Relaxed structures from a DFT study of interstitial H in amorphous In-Ga-Zn oxide (In:Ga:Zn = 2:3:1)

They can include metastable forms and reference structures, such as a clean host or a free molecule. Learned potentials proposed many of the starting structures, and made any amorphous part.

A periodic cell (Ga36HIn24O102Zn12, charge -1), relaxed in HSE06:
175
Lattice="13.0269 0 0 0 13.0269 0 0 0 13.0269" pbc="T T T"
O 0.763 0.603 0.069
Ga 9.518 8.78 0.215
Ga 3.81 9.718 0.258
O 11.226 9.647 0.408
Ga 9.959 0.089 0.527
O 5.463 10.731 0.526
O 2.994 8.061 0.599
O 3.257 0.182 0.757
O 8.437 12.188 0.828
Ga 1.928 11.92 0.919
Ga 4.892 12.448 0.99
In 4.358 3.981 1.073
O 6.024 2.615 1.171
Zn 6.741 9.321 1.227
In 9.969 3.394 1.272
O 12.019 2.909 1.426
O 2.506 3.099 1.384
Ga 12.586 4.773 1.414
O 0.532 6.372 1.36
Ga 6.567 6.168 1.817
O 5.718 7.795 1.793
In 12.701 0.936 1.86
O 9.334 8.14 1.909
O 3.267 10.85 1.854
O 0.373 11.779 1.921
O 10.753 0.344 2.202
O 10.813 5.163 2.19
Zn 3.825 7.395 2.212
In 12.357 10.002 2.213
O 6.062 0.018 2.346
O 8.124 5.57 2.538
Ga 7.617 11.979 2.47
O 5.32 5.009 2.649
Ga 6.692 1.786 2.663
O 8.551 2.529 2.663
Ga 9.697 6.549 2.816
O 7.611 10.2 2.794
Ga 1.753 3.051 3.032
O 2.858 5.932 3.015
O 0.881 8.962 3.065
O 0.479 4.361 3.169
O 1.068 1.348 3.318
In 1.029 6.855 3.365
O 10.74 10.22 3.492
Ga 9.043 9.333 3.657
In 2.688 10.141 3.654
O 3.714 8.361 3.95
O 8.168 12.927 3.895
In 9.785 1.178 3.984
Ga 4.056 5.009 4.027
In 7.924 4.088 4.091
O 12.161 6.579 4.072
O 6.2 2.722 4.166
O 3.177 3.361 4.234
In 11.783 4.528 4.316
O 9.551 7.646 4.34
H 6.904 8.215 4.272
Zn 5.64 9.143 4.36
O 11.258 2.464 4.628
O 4.648 10.787 4.62
O 9.786 4.843 4.861
O 1.538 11.175 4.94
In 1.153 0.172 5.048
Zn 11.431 7.931 5.117
Zn 11.152 11.165 5.126
O 3.325 0.459 5.211
O 7.182 5.406 5.447
O 8.541 2.33 5.511
O 8.686 10.16 5.46
O 4.326 5.804 5.646
O 1.601 7.077 5.569
Ga 4.62 12.266 5.635
Ga 3.174 2.22 5.679
Ga 3.372 7.667 5.683
O 9.998 12.729 5.754
In 8.006 12.129 5.919
O 12.475 12.495 5.91
O 6.185 0.13 6.012
Zn 9.002 6.357 5.953
O 11.973 9.573 6.075
O 1.391 2.002 6.153
In 6.581 2.175 6.171
Ga 6.214 6.636 6.349
O 5.114 8.166 6.25
In 10.204 3.204 6.373
O 12.171 4.363 6.59
In 0.938 10.07 6.601
O 2.841 9.221 6.728
O 10.705 7.154 6.783
O 4.526 2.671 6.861
Ga 7.923 9.291 6.938
O 1.978 4.515 7.046
O 7.75 7.521 6.979
Ga 11.229 0.125 7.081
Ga 0.572 3.317 7.13
Ga 1.44 6.271 7.205
O 6.455 10.383 7.179
Ga 4.634 9.686 7.285
O 4.228 11.607 7.412
In 4.033 4.814 7.598
O 11.042 1.805 7.694
O 9.464 4.66 7.714
In 11.024 8.861 7.923
O 1.207 11.672 7.944
O 5.863 5.743 7.957
O 3.057 6.692 8.041
O 7.107 2.76 8.132
O 8.106 12.591 8.071
In 11.262 5.736 8.188
O 9.156 9.658 8.312
O 0.165 6.728 8.398
Zn 6.168 11.853 8.528
O 11.217 11.952 8.546
Ga 2.884 12.133 8.556
O 2.862 0.975 8.681
Ga 4.49 1.926 8.682
O 12.885 9.468 8.656
O 0.383 2.862 8.891
Ga 8.227 4.024 8.887
O 4.723 8.954 9.009
O 5.609 0.623 9.174
Ga 12.889 11.498 9.216
O 4.101 3.59 9.3
In 9.29 11.465 9.436
In 7.614 1.159 9.521
Zn 11.216 2.578 9.458
Ga 3.542 7.643 9.521
Ga 6.36 6.381 9.587
O 10.728 7.417 9.555
Ga 1.435 1.579 9.665
O 9.246 2.685 9.837
Ga 0.323 7.986 9.766
O 11.512 4.695 9.961
O 0.382 0.127 10.114
O 7.665 5.224 10.148
O 7.154 7.951 10.15
O 3.102 11.337 10.117
O 6.674 10.883 10.232
Zn 9.097 8.345 10.265
O 2.08 8.503 10.278
O 4.633 6.373 10.405
Ga 5.884 9.281 10.452
O 10.113 10.083 10.817
O 8.566 12.812 10.844
Ga 1.927 10.287 10.922
O 0.053 10.686 10.926
In 0.169 3.914 11.043
O 1.665 5.429 10.971
In 3.44 4.367 11.082
O 11.901 2.2 11.222
O 1.851 2.562 11.177
O 7.137 2.396 11.268
In 11.226 6.287 11.422
O 12.901 7.579 11.486
Ga 12.571 0.603 11.714
Ga 8.9 2.783 11.655
O 4.77 8.822 11.832
Ga 11.49 10.601 11.89
Zn 8.1 5.779 12.065
O 9.51 7.286 12.081
In 7.295 11.63 12.114
O 4.298 2.811 12.245
Zn 4.899 6.956 12.441
O 11.271 12.424 12.374
O 5.847 0.102 12.538
Ga 5.891 1.909 12.472
O 9.29 4.339 12.534
O 12.287 4.939 12.604
In 1.584 6.721 12.668
O 2.25 10.582 12.655
O 7.964 9.632 12.764
Zn 2.499 1.774 12.918
O 3.601 5.508 12.887
O 9.533 1.759 13.018
O 6.469 5.892 13.024

A periodic cell (Ga36HIn24O102Zn12, charge +1), relaxed in r2SCAN:
175
Lattice="13.0269 0 0 0 13.0269 0 0 0 13.0269" pbc="T T T"
O 0.791 0.53 0.035
O 6.537 6.351 0.149
Ga 3.878 9.752 0.175
Ga 9.589 8.741 0.274
O 11.276 9.631 0.384
Ga 9.947 0.024 0.531
O 3.204 8.028 0.539
O 5.555 10.68 0.527
O 3.265 0.23 0.754
Ga 1.932 11.968 0.827
O 8.443 12.089 0.898
In 4.346 3.964 1.12
Ga 4.845 12.384 1.065
O 6.027 2.608 1.196
Zn 6.774 9.245 1.223
In 10.037 3.312 1.265
O 0.55 6.368 1.337
O 2.436 3.151 1.385
Ga 12.616 4.751 1.405
O 12.122 2.883 1.45
O 3.376 10.922 1.79
In 12.747 0.886 1.861
Ga 6.618 6.296 1.982
O 9.555 8.197 2.029
O 0.472 11.77 1.973
O 10.773 0.342 2.186
O 10.832 5.068 2.194
Zn 3.825 7.394 2.221
In 12.365 10.021 2.177
O 5.854 7.965 2.399
O 6.019 13.014 2.4
Ga 7.55 11.936 2.511
Ga 6.699 1.758 2.683
O 8.572 2.523 2.668
O 5.351 5.07 2.658
O 8.187 5.736 2.709
Ga 9.907 6.563 2.934
O 7.483 10.131 2.944
O 2.848 5.944 3.012
O 0.874 8.956 3.008
Ga 1.72 3.084 3.057
O 0.493 4.47 3.252
O 1.055 1.381 3.358
In 0.958 6.853 3.352
O 10.779 10.391 3.469
Ga 9.149 9.514 3.598
In 2.609 10.245 3.558
O 11.865 6.698 3.868
O 3.575 8.434 3.854
O 8.161 12.923 3.887
In 9.805 1.156 3.973
Ga 4.05 5.013 4.015
Zn 5.534 9.217 4.023
O 6.199 2.747 4.143
In 7.954 4.09 4.069
O 3.182 3.378 4.227
In 11.751 4.502 4.312
O 9.44 7.825 4.425
O 11.276 2.455 4.647
O 4.637 10.845 4.569
O 9.783 4.907 4.902
O 1.494 11.178 4.942
In 1.135 0.189 5.093
H 8.747 7.692 5.132
O 3.312 0.486 5.204
Zn 11.462 7.894 5.234
Zn 11.185 11.195 5.177
O 8.748 10.245 5.432
O 8.564 2.333 5.518
O 1.528 7.108 5.517
O 4.328 5.882 5.615
Ga 3.364 7.7 5.564
Ga 4.648 12.332 5.592
Ga 3.172 2.244 5.687
O 7.111 5.122 5.659
O 10.018 12.781 5.767
O 5.267 8.261 5.876
In 8.007 12.206 5.937
O 6.185 0.217 6.034
O 12.498 12.465 6.025
O 11.961 9.549 6.09
O 1.388 2.028 6.166
In 6.586 2.303 6.178
Ga 6.179 6.61 6.233
In 10.24 3.127 6.42
Zn 8.951 5.95 6.372
O 7.815 7.575 6.441
O 12.164 4.368 6.596
In 0.967 10.04 6.609
O 2.914 9.188 6.66
O 10.66 7.103 6.827
O 4.525 2.73 6.86
Ga 7.976 9.333 6.88
O 2.009 4.539 7.013
Ga 4.71 9.702 7.107
O 6.51 10.409 7.118
Ga 11.211 0.096 7.158
Ga 0.596 3.346 7.15
Ga 1.47 6.293 7.173
O 4.269 11.607 7.362
In 4.07 4.842 7.613
O 11.038 1.779 7.788
O 9.45 4.626 7.787
O 5.871 5.918 7.937
O 3.093 6.731 7.979
In 11.031 8.852 7.979
O 1.275 11.627 7.966
O 8.123 12.598 8.094
O 7.066 2.768 8.195
In 11.335 5.709 8.234
O 9.125 9.588 8.31
O 0.208 6.718 8.4
Zn 6.157 11.872 8.476
O 2.889 0.985 8.648
O 12.929 9.44 8.639
O 11.195 11.871 8.571
Ga 2.954 12.134 8.552
Ga 4.529 1.939 8.679
O 4.816 8.94 8.844
O 0.407 2.892 8.909
Ga 8.194 3.994 8.99
O 5.591 0.592 9.198
Ga 12.91 11.489 9.196
O 4.178 3.615 9.31
Ga 3.596 7.695 9.449
Zn 11.183 2.556 9.543
In 9.225 11.41 9.479
In 7.601 1.121 9.569
Ga 1.455 1.57 9.639
Ga 6.36 6.396 9.624
O 10.737 7.385 9.587
Ga 0.387 7.979 9.769
O 9.22 2.673 9.906
O 11.498 4.654 9.993
O 0.372 0.131 10.074
O 7.197 7.969 10.098
O 3.195 11.351 10.128
O 7.629 5.223 10.232
O 2.138 8.519 10.247
O 6.778 10.893 10.177
Zn 9.115 8.308 10.333
Ga 5.922 9.314 10.326
O 4.63 6.408 10.396
O 10.131 10.023 10.804
Ga 1.974 10.308 10.886
O 0.091 10.683 10.907
O 8.578 12.792 10.92
O 1.677 5.418 10.959
In 0.188 3.885 11.051
In 3.445 4.33 11.087
O 1.877 2.542 11.167
O 11.906 2.183 11.279
O 7.069 2.367 11.293
In 11.261 6.287 11.444
O 12.954 7.582 11.491
Ga 12.567 0.561 11.696
Ga 8.815 2.761 11.722
O 4.779 8.898 11.699
Ga 11.519 10.571 11.854
O 9.543 7.259 12.143
Zn 8.082 5.816 12.174
In 7.277 11.587 12.156
O 4.279 2.791 12.291
Zn 4.843 7.016 12.383
O 11.278 12.38 12.376
Ga 5.845 1.846 12.515
O 5.823 0.044 12.6
O 9.181 4.311 12.619
O 12.27 4.9 12.612
O 2.255 10.544 12.647
In 1.634 6.704 12.652
O 8.013 9.561 12.833
Zn 2.495 1.795 12.92
O 3.655 5.491 12.879
O 9.524 1.703 13.025

A periodic cell (Ga36HIn24O102Zn12, charge +1), relaxed in HSE06:
175
Lattice="13.0269 0 0 0 13.0269 0 0 0 13.0269" pbc="T T T"
O 0.788 0.541 0.052
O 6.551 6.366 0.165
Ga 3.863 9.737 0.182
Ga 9.59 8.736 0.281
O 11.273 9.637 0.379
Ga 9.962 0.038 0.536
O 3.194 8.004 0.534
O 5.529 10.68 0.539
O 3.273 0.192 0.75
Ga 1.938 11.939 0.844
O 8.453 12.109 0.879
Ga 4.869 12.389 1.047
In 4.351 3.951 1.112
O 6.026 2.61 1.186
Zn 6.771 9.269 1.231
In 10.026 3.315 1.263
O 0.554 6.344 1.335
O 12.1 2.884 1.445
O 2.464 3.128 1.406
Ga 12.592 4.75 1.405
O 3.334 10.877 1.798
In 12.746 0.895 1.862
Ga 6.606 6.298 1.994
O 9.567 8.188 2.031
O 0.455 11.764 1.953
O 10.78 0.355 2.19
O 10.816 5.067 2.201
Zn 3.814 7.392 2.229
In 12.36 10.023 2.167
O 6.043 0.003 2.379
O 5.851 7.972 2.41
Ga 7.574 11.955 2.497
O 5.312 5.086 2.645
Ga 6.703 1.776 2.677
O 8.571 2.536 2.671
O 8.168 5.739 2.732
Ga 9.89 6.557 2.938
O 7.521 10.155 2.918
O 2.822 5.958 3.035
O 0.848 8.948 3.007
Ga 1.718 3.081 3.062
O 0.475 4.449 3.243
In 0.941 6.852 3.347
O 1.045 1.379 3.36
O 10.793 10.381 3.473
Ga 9.156 9.524 3.601
In 2.586 10.23 3.567
O 11.873 6.683 3.879
O 3.554 8.432 3.865
O 8.18 12.931 3.879
In 9.805 1.17 3.972
Ga 4.027 5.02 4.018
Zn 5.495 9.206 4.036
O 6.217 2.75 4.148
In 7.963 4.091 4.088
O 3.175 3.381 4.234
In 11.749 4.504 4.315
O 9.441 7.835 4.427
O 11.255 2.471 4.647
O 4.625 10.851 4.556
O 9.789 4.91 4.905
O 1.491 11.179 4.945
In 1.153 0.193 5.09
H 8.752 7.709 5.132
O 3.319 0.487 5.218
Zn 11.463 7.893 5.237
Zn 11.217 11.202 5.173
O 8.719 10.253 5.426
O 8.564 2.346 5.52
O 1.528 7.093 5.524
O 7.123 5.152 5.648
O 4.323 5.878 5.617
Ga 3.353 7.691 5.571
Ga 4.648 12.319 5.596
Ga 3.179 2.247 5.69
O 10.027 12.78 5.759
O 5.251 8.254 5.886
In 8.024 12.212 5.924
O 6.196 0.201 6.011
O 12.504 12.502 6.004
O 11.98 9.55 6.096
O 1.398 2.03 6.164
In 6.591 2.275 6.176
Ga 6.18 6.617 6.237
In 10.237 3.14 6.417
Zn 8.951 5.96 6.373
O 7.814 7.59 6.44
O 12.171 4.364 6.598
In 0.973 10.045 6.614
O 2.904 9.182 6.665
O 10.671 7.105 6.835
O 4.533 2.726 6.863
Ga 7.973 9.344 6.883
O 2.013 4.534 7.032
Ga 11.219 0.115 7.141
Ga 4.7 9.691 7.126
O 6.494 10.391 7.138
Ga 0.602 3.343 7.152
Ga 1.474 6.286 7.178
O 4.258 11.601 7.361
In 4.071 4.845 7.618
O 11.023 1.79 7.775
O 9.462 4.633 7.789
O 5.864 5.92 7.934
O 3.091 6.721 7.989
In 11.037 8.845 7.975
O 1.266 11.623 7.965
O 8.122 12.591 8.08
O 7.1 2.764 8.175
In 11.345 5.712 8.232
O 9.149 9.609 8.288
O 0.212 6.717 8.4
Zn 6.166 11.86 8.489
Ga 2.946 12.135 8.546
O 12.919 9.439 8.64
O 11.208 11.903 8.563
O 2.884 0.982 8.662
Ga 4.514 1.938 8.676
O 0.405 2.879 8.904
O 4.806 8.937 8.86
Ga 8.207 3.994 8.988
O 5.603 0.607 9.168
Ga 12.908 11.495 9.199
O 4.167 3.614 9.309
Zn 11.185 2.563 9.536
Ga 3.594 7.688 9.453
In 9.252 11.427 9.451
In 7.603 1.125 9.55
Ga 1.448 1.57 9.65
Ga 6.361 6.399 9.617
O 10.747 7.393 9.584
Ga 0.388 7.983 9.763
O 9.221 2.679 9.913
O 11.515 4.671 9.99
O 0.383 0.124 10.09
O 7.199 7.971 10.09
O 3.171 11.352 10.118
O 7.626 5.222 10.22
O 2.136 8.525 10.23
O 6.754 10.887 10.199
Zn 9.124 8.322 10.337
Ga 5.915 9.304 10.34
O 4.637 6.413 10.392
O 10.13 10.049 10.792
Ga 1.966 10.305 10.884
O 0.083 10.678 10.902
O 8.572 12.788 10.88
O 1.676 5.391 10.999
In 0.176 3.883 11.065
In 3.432 4.3 11.094
O 1.867 2.542 11.174
O 11.923 2.178 11.264
O 7.072 2.35 11.285
In 11.28 6.304 11.434
O 12.975 7.569 11.484
Ga 12.58 0.565 11.705
Ga 8.808 2.754 11.723
O 4.786 8.888 11.719
Ga 11.511 10.583 11.853
O 9.561 7.263 12.138
In 7.301 11.592 12.14
Zn 8.087 5.82 12.174
O 4.276 2.768 12.288
Zn 4.851 6.997 12.379
O 11.284 12.39 12.378
Ga 5.85 1.842 12.508
O 5.847 0.04 12.593
O 9.144 4.294 12.639
O 12.244 4.903 12.611
O 2.256 10.537 12.639
In 1.636 6.688 12.662
O 8.025 9.574 12.843
Zn 2.498 1.777 12.934
O 3.674 5.463 12.867
O 9.536 1.708 13.021

A periodic cell (Ga36HIn24O102Zn12, charge +1), relaxed in r2SCAN:
175
Lattice="13.0269 0 0 0 13.0269 0 0 0 13.0269" pbc="T T T"
O 0.777 0.554 0.033
O 9.514 1.725 0.053
O 6.545 6.359 0.148
Ga 3.844 9.715 0.117
Ga 9.561 8.773 0.217
O 11.254 9.645 0.36
O 3.199 8.001 0.52
O 5.512 10.589 0.476
Ga 9.961 0.042 0.56
O 3.267 0.18 0.675
Ga 1.913 11.952 0.812
O 8.474 12.065 0.891
Ga 4.823 12.296 1.012
In 4.417 3.897 1.121
O 6.065 2.457 1.24
Zn 6.759 9.201 1.207
In 10.047 3.37 1.286
O 2.509 3.1 1.399
O 0.594 6.377 1.374
O 12.106 2.91 1.469
Ga 12.646 4.775 1.456
O 3.351 10.91 1.768
In 12.758 0.916 1.872
Ga 6.587 6.263 1.975
O 9.437 8.197 1.95
O 0.451 11.784 1.954
O 10.786 0.351 2.219
O 10.848 5.138 2.248
Zn 3.835 7.434 2.219
In 12.352 10.033 2.157
O 5.998 12.849 2.339
O 5.838 7.928 2.401
Ga 7.563 11.835 2.488
Ga 6.876 1.516 2.635
O 8.568 2.582 2.692
O 5.398 4.968 2.694
O 8.162 5.712 2.687
Ga 9.83 6.603 2.873
O 2.904 5.957 3.024
O 0.881 8.995 2.996
O 7.475 10.063 2.964
Ga 1.788 3.065 3.063
O 0.543 4.412 3.252
O 1.103 1.368 3.353
In 1.048 6.894 3.381
O 10.741 10.364 3.438
In 2.618 10.278 3.562
O 8.053 0.063 3.736
Ga 9.148 9.38 3.653
H 5.158 2.659 3.873
O 3.583 8.467 3.859
In 9.816 1.183 3.984
O 12.11 6.635 4.006
Zn 5.568 9.231 4.042
O 6.075 2.42 4.087
In 7.983 4.123 4.077
Ga 4.095 5.067 4.059
O 3.331 3.339 4.216
In 11.798 4.555 4.36
O 9.615 7.719 4.387
O 4.656 10.869 4.597
O 11.221 2.528 4.672
O 9.759 4.932 4.945
O 1.495 11.195 4.955
In 1.144 0.203 5.109
Zn 11.552 8.003 5.13
Zn 11.218 11.239 5.088
O 3.308 0.513 5.258
O 8.689 10.197 5.404
O 8.481 2.406 5.465
O 6.666 4.834 5.487
O 1.557 7.222 5.573
Ga 3.409 7.738 5.583
Ga 4.661 12.364 5.614
Ga 3.145 2.27 5.749
O 4.243 5.934 5.667
O 9.921 12.771 5.694
O 5.334 8.242 5.864
In 7.936 12.171 5.93
O 12.401 12.607 5.896
O 6.191 0.278 6.041
Zn 9.245 6.439 6.026
O 11.998 9.645 6.049
O 1.359 2.078 6.149
Ga 6.192 6.493 6.245
In 6.568 2.425 6.257
In 10.155 3.23 6.429
O 12.142 4.393 6.614
O 7.758 7.441 6.648
In 1.015 10.002 6.602
O 2.981 9.229 6.675
O 10.862 7.207 6.813
Ga 7.952 9.243 6.84
O 4.511 2.745 6.902
O 1.992 4.568 6.998
Ga 11.126 0.131 7.094
Ga 4.767 9.712 7.101
O 6.547 10.425 7.098
Ga 0.571 3.388 7.157
Ga 1.481 6.339 7.187
O 4.304 11.636 7.39
In 4.025 4.86 7.672
O 10.911 1.794 7.761
O 9.447 4.738 7.765
O 5.877 5.811 7.947
In 11.071 8.954 7.942
O 1.237 11.696 7.877
O 3.086 6.747 8.043
O 8.112 12.621 8.075
O 7.13 2.814 8.234
In 11.315 5.752 8.244
O 9.122 9.574 8.264
O 0.233 6.674 8.448
Zn 6.151 11.899 8.493
O 11.182 11.857 8.48
Ga 2.922 12.139 8.512
O 2.865 0.993 8.641
O 12.994 9.448 8.601
Ga 4.501 1.933 8.722
O 4.847 8.936 8.829
O 0.361 2.886 8.902
Ga 8.265 4.064 8.994
Ga 12.901 11.534 9.145
O 5.613 0.629 9.217
O 4.125 3.6 9.34
In 9.199 11.407 9.431
Zn 11.196 2.57 9.515
Ga 3.615 7.727 9.498
In 7.635 1.162 9.567
Ga 1.434 1.586 9.639
Ga 6.373 6.388 9.604
O 10.801 7.456 9.574
Ga 0.373 7.972 9.766
O 9.248 2.72 9.936
O 11.503 4.693 10.016
O 0.334 0.154 10.057
O 7.209 7.961 10.088
O 3.114 11.365 10.097
O 6.789 10.889 10.152
O 7.642 5.239 10.258
Zn 9.133 8.307 10.259
O 2.122 8.524 10.254
Ga 5.943 9.306 10.316
O 4.646 6.389 10.39
O 10.097 10.052 10.789
Ga 1.917 10.308 10.868
O 0.044 10.706 10.859
O 8.599 12.799 10.89
O 1.685 5.404 11.016
In 0.169 3.9 11.089
In 3.454 4.317 11.133
O 1.866 2.546 11.17
O 11.888 2.202 11.277
O 7.097 2.348 11.327
In 11.272 6.314 11.454
O 12.96 7.604 11.505
O 4.722 8.857 11.617
Ga 12.553 0.582 11.697
Ga 8.834 2.778 11.747
Ga 11.49 10.6 11.833
O 9.539 7.282 12.101
In 7.319 11.577 12.127
Zn 8.092 5.842 12.161
O 4.317 2.746 12.297
Zn 4.852 6.986 12.364
O 11.271 12.402 12.385
Ga 5.873 1.776 12.524
O 9.181 4.335 12.647
O 2.209 10.515 12.632
O 5.826 12.998 12.557
O 12.269 4.931 12.658
In 1.62 6.718 12.663
O 7.97 9.571 12.796
Zn 2.51 1.774 12.906
O 3.716 5.449 12.913

A periodic cell (Ga36HIn24O102Zn12, charge +1), relaxed in HSE06:
175
Lattice="13.0269 0 0 0 13.0269 0 0 0 13.0269" pbc="T T T"
O 0.768 0.574 0.051
O 9.524 1.732 0.056
Ga 3.823 9.68 0.114
O 6.579 6.421 0.167
Ga 9.562 8.777 0.21
O 11.252 9.655 0.347
O 3.185 7.959 0.509
O 5.467 10.552 0.498
Ga 9.976 0.059 0.57
O 3.269 0.126 0.654
Ga 1.915 11.914 0.829
O 8.489 12.081 0.87
Ga 4.83 12.266 1.003
In 4.444 3.853 1.12
O 6.08 2.429 1.236
Zn 6.758 9.209 1.212
In 10.032 3.38 1.29
O 2.551 3.065 1.424
O 0.596 6.365 1.381
O 12.079 2.918 1.46
Ga 12.621 4.781 1.461
O 3.305 10.872 1.785
In 12.755 0.932 1.872
O 9.443 8.198 1.936
O 0.425 11.78 1.928
Ga 6.572 6.269 1.987
In 12.346 10.036 2.142
O 10.793 0.369 2.227
Zn 3.828 7.424 2.223
O 10.833 5.152 2.254
O 5.999 12.835 2.326
O 5.828 7.933 2.422
Ga 7.577 11.848 2.463
Ga 6.879 1.508 2.652
O 8.569 2.612 2.702
O 5.374 4.975 2.682
O 8.141 5.729 2.715
Ga 9.805 6.61 2.858
O 7.515 10.083 2.935
O 2.887 5.96 3.044
O 0.849 8.99 3
Ga 1.792 3.06 3.066
O 0.525 4.382 3.236
O 1.091 1.367 3.355
In 1.047 6.897 3.382
O 10.756 10.365 3.435
Ga 9.16 9.395 3.644
In 2.591 10.262 3.577
O 8.055 0.101 3.693
H 5.152 2.65 3.887
O 3.552 8.46 3.867
In 9.812 1.205 3.98
O 12.148 6.609 4.039
O 6.066 2.414 4.093
In 7.998 4.134 4.095
Ga 4.083 5.063 4.06
Zn 5.523 9.215 4.052
O 3.326 3.337 4.227
In 11.802 4.557 4.369
O 9.643 7.735 4.366
O 4.639 10.863 4.604
O 11.201 2.547 4.676
O 9.765 4.938 4.957
O 1.487 11.205 4.957
In 1.153 0.212 5.108
Zn 11.569 7.997 5.129
Zn 11.242 11.243 5.083
O 3.311 0.513 5.277
O 8.666 10.209 5.394
O 8.477 2.421 5.47
O 6.67 4.844 5.475
O 1.567 7.197 5.581
Ga 3.398 7.729 5.591
Ga 4.66 12.354 5.62
O 4.242 5.923 5.668
O 9.919 12.78 5.675
Ga 3.154 2.271 5.759
O 5.31 8.232 5.874
In 7.947 12.173 5.93
O 12.402 12.637 5.88
O 6.204 0.263 6.013
Zn 9.253 6.467 6.008
O 12.016 9.646 6.051
O 1.369 2.081 6.15
Ga 6.186 6.49 6.24
In 6.572 2.408 6.258
In 10.151 3.244 6.429
O 12.153 4.388 6.617
O 7.75 7.458 6.61
In 1.016 10.025 6.613
O 2.965 9.231 6.673
O 10.869 7.207 6.814
Ga 7.946 9.254 6.835
O 4.521 2.742 6.912
O 2.003 4.56 7.031
Ga 11.126 0.153 7.073
Ga 4.753 9.707 7.107
O 6.533 10.414 7.102
Ga 0.578 3.385 7.163
Ga 1.49 6.33 7.194
O 4.297 11.636 7.396
In 4.031 4.866 7.688
O 10.893 1.804 7.751
O 9.473 4.73 7.785
O 5.879 5.815 7.941
In 11.078 8.944 7.93
O 1.235 11.701 7.888
O 3.089 6.743 8.051
O 8.111 12.612 8.063
O 7.165 2.809 8.219
In 11.327 5.754 8.239
O 9.143 9.59 8.235
O 0.237 6.682 8.444
Zn 6.156 11.888 8.504
O 11.19 11.893 8.469
Ga 2.92 12.148 8.519
O 12.979 9.457 8.596
O 2.862 0.999 8.663
Ga 4.492 1.938 8.728
O 4.833 8.946 8.836
O 0.356 2.876 8.898
Ga 8.279 4.063 9
Ga 12.896 11.552 9.148
O 5.627 0.644 9.19
O 4.124 3.605 9.351
In 9.226 11.421 9.398
Zn 11.196 2.58 9.511
Ga 3.616 7.729 9.502
In 7.639 1.164 9.553
Ga 6.376 6.392 9.595
O 10.808 7.464 9.562
Ga 1.427 1.593 9.652
Ga 0.374 7.987 9.75
O 9.247 2.725 9.953
O 11.528 4.716 10.017
O 0.338 0.158 10.074
O 7.211 7.968 10.068
O 3.091 11.383 10.104
O 2.117 8.54 10.229
O 6.771 10.882 10.166
O 7.638 5.241 10.251
Zn 9.139 8.322 10.253
Ga 5.934 9.298 10.322
O 4.656 6.398 10.377
O 10.096 10.078 10.774
O 8.601 12.793 10.846
Ga 1.908 10.311 10.867
O 0.035 10.71 10.85
In 0.16 3.905 11.113
O 1.696 5.38 11.08
O 1.855 2.552 11.18
In 3.449 4.274 11.157
O 11.903 2.209 11.268
O 7.098 2.313 11.33
In 11.287 6.334 11.437
O 12.973 7.603 11.489
O 4.714 8.84 11.617
Ga 12.56 0.595 11.708
Ga 8.819 2.772 11.757
Ga 11.482 10.619 11.828
O 9.557 7.292 12.087
In 7.358 11.581 12.102
Zn 8.098 5.853 12.16
O 4.316 2.688 12.299
Zn 4.867 6.959 12.351
O 11.274 12.416 12.386
Ga 5.877 1.736 12.525
O 2.199 10.489 12.631
O 5.849 12.959 12.56
O 9.14 4.322 12.67
O 12.253 4.954 12.66
In 1.59 6.725 12.67
O 7.979 9.591 12.798
Zn 2.515 1.746 12.921
O 3.797 5.391 12.905
